Relaxed structures: I41/amd Sn(101) on Fm-3m LaMg3(110)

4 cells of Sn(101) on 2 of LaMg3(110), with [13-1] along [1-1-2]; the film is strained by +4.1% and −2.3% in the plane and −0.4% along its normal. The learned potential PET-MAD placed the film on the substrate, for up to three pairs of terminations. DFT then relaxed up to 6 Å on each side of the interface, with the rest of the substrate held and the rest of the film rigid, and the same atoms of each slab alone.

The interface (La10Mg30Sn40), relaxed in r2SCAN+rVV10:
80
Lattice="5.2818 7.4696 0 -5.2818 7.4696 0 0 0 38.4" pbc="T T F"
Mg -2.648 5.513 6.924
Mg 2.633 5.513 6.924
Mg -2.649 9.422 6.927
Mg 2.632 9.422 6.927
La -0.009 7.466 7.08
La 5.273 7.466 7.08
Mg -0.006 3.732 7.262
Mg -0.005 11.202 7.262
La -2.643 3.737 9.61
La 2.639 3.737 9.61
Mg -2.643 7.466 9.624
Mg 2.639 7.466 9.624
Mg -0.001 1.846 9.697
Mg -0.001 5.622 9.698
Mg -0.001 9.316 9.697
Mg -0.001 13.092 9.698
La 0 0 12.272
Mg 0 3.735 12.272
Mg -2.641 5.602 12.272
Mg 2.641 5.602 12.272
La 0 7.47 12.272
Mg -2.641 9.337 12.272
Mg 2.641 9.337 12.272
Mg 0 11.204 12.272
Mg 0.046 5.602 14.849
Mg 0.052 9.363 14.838
La -2.615 3.776 14.858
Mg 2.61 7.466 14.872
La -2.601 11.168 14.921
Mg -2.578 7.486 14.959
Mg -0.007 1.617 15.201
Mg 0.009 13.327 15.22
Mg 0.117 3.77 17.301
Mg 0.092 11.205 17.376
La 0.005 7.512 17.451
Mg 2.774 9.391 17.492
Mg 2.716 5.609 17.561
Mg -2.521 5.28 17.743
Mg -2.525 9.696 17.913
La -5.084 7.432 18.752
Sn -1.23 2.985 19.938
Sn 0.353 5.44 19.855
Sn 0.037 9.507 19.919
Sn -2.04 7.214 20.146
Sn 2.499 7.768 20.141
Sn -1.712 12.126 20.219
Sn 1.306 12.142 20.274
Sn 1.614 2.307 20.752
Sn 0.084 14.749 22.181
Sn -2.566 3.665 22.634
Sn 1.23 5.444 22.636
Sn -1.159 9.308 22.671
Sn 1.665 8.373 23.075
Sn -2.4 6.618 23.187
Sn -1.176 12.288 23.292
Sn 0.185 2.638 23.399
Sn -0.19 5.942 25.257
Sn 3.771 7.809 25.257
Sn -2.831 9.677 25.257
Sn 1.131 11.544 25.257
Sn -1.327 3.256 26.092
Sn 2.634 5.124 26.092
Sn -3.968 6.991 26.092
Sn -0.007 8.858 26.092
Sn 0.939 2.698 28.058
Sn -1.702 6.433 28.058
Sn 2.259 8.3 28.058
Sn -0.382 12.035 28.058
Sn 1.138 5.621 28.882
Sn 5.099 7.489 28.882
Sn -1.503 9.356 28.882
Sn 2.458 11.223 28.882
Sn -0.473 3.113 30.773
Sn 3.489 4.981 30.773
Sn -3.114 6.848 30.773
Sn 0.848 8.716 30.773
Sn -0.358 6.049 31.507
Sn 3.603 7.916 31.507
Sn -2.999 9.784 31.507
Sn 0.962 11.651 31.507

The strained slab of I41/amd Sn(101) alone (Sn40), relaxed in r2SCAN+rVV10:
40
Lattice="5.2818 7.4696 0 -5.2818 7.4696 0 0 0 25.6" pbc="T T F"
Sn 2.899 5.087 7.042
Sn -3.649 6.942 7.127
Sn -0.986 3.224 7.21
Sn 0.369 8.828 7.232
Sn -0.917 6.19 7.771
Sn 3.096 8.005 7.77
Sn -3.545 9.888 7.798
Sn 0.327 11.801 7.793
Sn 1.366 5.541 9.668
Sn -5.223 7.417 9.708
Sn -1.3 9.291 9.725
Sn 2.618 11.155 9.692
Sn 1.595 8.443 10.443
Sn 0.246 2.869 10.451
Sn -2.345 6.577 10.455
Sn -1.044 12.197 10.481
Sn -0.127 6.003 12.436
Sn 3.834 7.871 12.436
Sn -2.768 9.738 12.436
Sn 1.194 11.605 12.436
Sn -1.264 3.318 13.271
Sn 2.697 5.185 13.271
Sn -3.905 7.052 13.271
Sn 0.056 8.92 13.271
Sn 1.002 2.759 15.237
Sn -1.639 6.494 15.237
Sn 2.322 8.361 15.237
Sn -0.319 12.096 15.237
Sn 1.2 5.683 16.061
Sn 5.162 7.55 16.061
Sn -1.44 9.418 16.061
Sn 2.521 11.285 16.061
Sn -0.41 3.175 17.953
Sn 3.552 5.042 17.953
Sn -3.05 6.91 17.953
Sn 0.911 8.777 17.953
Sn -0.295 6.11 18.686
Sn 3.666 7.978 18.686
Sn -2.936 9.845 18.686
Sn 1.025 11.712 18.686
